Relaxed structures: BaCaCdAs2

Films of BaCaCdAs2 were cut with (010) or (110) faces. Each has the bulk's composition, and bare surfaces. Indices refer to the conventional cell of the ordered crystal (Cmc21). The in-plane lattice was held at the bulk's, and all atoms relaxed.

BaCaCdAs2 (Cmc21), relaxed in r2SCAN+D3(BJ)-ATM:
{"group": "Cmc2_1", "cell": {"a": 4.439, "b": 17.769, "c": 7.099}, "sites": [["As", "4a", 0, 0.1672, 0.4708], ["As", "4a", 0, 0.4441, 0.4782], ["Ba", "4a", 0, 0.198, 0.9986], ["Ca", "4a", 0, 0.026, 0.6898], ["Cd", "4a", 0, 0.4053, 0.8595]]}

The (010) surface of BaCaCdAs2 (Cmc21), 8.8 Å film, relaxed in HSE06:
10
Lattice="7.1726 0 0 0 4.4625 0 0 0 19.9702" pbc="T T F"
Ba 0.059 2.231 6.676
As 3.34 2.231 7.012
Cd 2.615 0 8.206
As 6.994 0 8.905
Ca 4.902 2.231 9.543
Ca 1.315 2.231 10.427
As 3.407 0 11.065
Cd 6.202 0 11.765
As 6.927 2.231 12.958
Ba 3.645 2.231 13.294

The (010) surface of BaCaCdAs2 (Cmc21), 8.8 Å film, relaxed in PBEsol:
10
Lattice="7.0598 0 0 0 4.416 0 0 0 19.9702" pbc="T T F"
Ba 0.059 2.208 6.709
As 3.305 2.208 7.042
Cd 2.568 0 8.245
As 6.87 0 8.92
Ca 4.826 2.208 9.553
Ca 1.296 2.208 10.417
As 3.34 0 11.051
Cd 6.098 0 11.725
As 6.835 2.208 12.928
Ba 3.589 2.208 13.261

The (010) surface of BaCaCdAs2 (Cmc21), 8.8 Å film, relaxed in r2SCAN:
10
Lattice="7.1605 0 0 0 4.4569 0 0 0 19.9702" pbc="T T F"
Ba 0.043 2.228 6.669
As 3.347 2.228 7.019
Cd 2.611 0 8.209
As 6.982 0 8.913
Ca 4.895 2.228 9.547
Ca 1.315 2.228 10.423
As 3.402 0 11.057
Cd 6.191 0 11.761
As 6.928 2.228 12.952
Ba 3.623 2.228 13.302

The (010) surface of BaCaCdAs2 (Cmc21), 8.8 Å film, relaxed in r2SCAN+D3(BJ)-ATM:
10
Lattice="7.0993 0 0 0 4.4389 0 0 0 19.9702" pbc="T T F"
Ba 0.016 2.219 6.668
As 3.337 2.219 7.019
Cd 2.594 0 8.21
As 6.92 0 8.916
Ca 4.859 2.219 9.558
Ca 1.309 2.219 10.413
As 3.37 0 11.054
Cd 6.144 0 11.76
As 6.887 2.219 12.951
Ba 3.566 2.219 13.302

The (110) surface of BaCaCdAs2 (Cmc21), 8.6 Å film, relaxed in HSE06:
20
Lattice="7.1726 0 0 0 9.1915 0 0 0 21.3434" pbc="T T F"
Ca 1.191 8.805 6.823
As 6.959 6.404 6.971
Ba 3.768 5.917 7.221
As 7.036 1.574 8.336
Cd 2.464 2.111 8.436
As 3.428 8.769 8.758
Cd 6.101 8.146 8.854
Ba 0.084 4.596 9.63
As 3.42 4.091 9.829
Ca 4.954 1.695 10.449
Ca 1.367 0.489 10.895
As 7.006 7.285 11.515
Ba 3.67 6.78 11.713
Cd 2.515 3.23 12.489
As 7.015 2.607 12.585
Cd 6.051 0.073 12.908
As 3.449 0.611 13.007
Ba 0.182 5.459 14.122
As 3.373 4.972 14.373
Ca 4.777 2.571 14.521

The (110) surface of BaCaCdAs2 (Cmc21), 8.6 Å film, relaxed in PBEsol:
20
Lattice="7.0598 0 0 0 9.0585 0 0 0 21.3434" pbc="T T F"
Ca 1.18 8.692 6.833
As 6.876 6.292 7.016
Ba 3.693 5.815 7.258
As 6.893 1.551 8.343
Cd 2.426 2.085 8.443
As 3.369 8.627 8.784
Cd 6.024 8.008 8.89
Ba 0.08 4.517 9.659
As 3.38 4.038 9.851
Ca 4.864 1.644 10.461
Ca 1.334 0.509 10.883
As 6.91 7.173 11.492
Ba 3.61 6.694 11.684
Cd 2.494 3.203 12.454
As 6.899 2.584 12.559
Cd 5.956 0.067 12.901
As 3.363 0.602 13
Ba 0.163 5.396 14.085
As 3.346 4.919 14.328
Ca 4.71 2.519 14.51

The (110) surface of BaCaCdAs2 (Cmc21), 8.6 Å film, relaxed in r2SCAN:
20
Lattice="7.1605 0 0 0 9.1963 0 0 0 21.3434" pbc="T T F"
Ca 1.196 8.823 6.826
As 6.964 6.414 6.977
Ba 3.749 5.911 7.212
As 7.019 1.571 8.343
Cd 2.457 2.111 8.443
As 3.422 8.774 8.763
Cd 6.092 8.148 8.854
Ba 0.075 4.596 9.636
As 3.422 4.087 9.832
Ca 4.942 1.687 10.446
Ca 1.362 0.499 10.897
As 7.002 7.295 11.511
Ba 3.656 6.786 11.708
Cd 2.512 3.233 12.49
As 7.002 2.608 12.581
Cd 6.037 0.075 12.9
As 3.439 0.614 13.001
Ba 0.169 5.471 14.131
As 3.384 4.967 14.366
Ca 4.776 2.559 14.517

The (110) surface of BaCaCdAs2 (Cmc21), 8.6 Å film, relaxed in r2SCAN+D3(BJ)-ATM:
20
Lattice="7.0993 0 0 0 9.1571 0 0 0 21.3434" pbc="T T F"
Ca 1.188 8.794 6.813
As 6.926 6.374 6.981
Ba 3.695 5.874 7.217
As 6.946 1.567 8.336
Cd 2.442 2.108 8.438
As 3.391 8.732 8.769
Cd 6.051 8.103 8.86
Ba 0.06 4.569 9.645
As 3.402 4.071 9.843
Ca 4.901 1.668 10.455
Ca 1.351 0.509 10.888
As 6.952 7.263 11.501
Ba 3.609 6.764 11.698
Cd 2.501 3.231 12.483
As 6.94 2.601 12.574
Cd 5.992 0.069 12.905
As 3.397 0.609 13.008
Ba 0.146 5.459 14.126
As 3.376 4.96 14.363
Ca 4.738 2.539 14.53
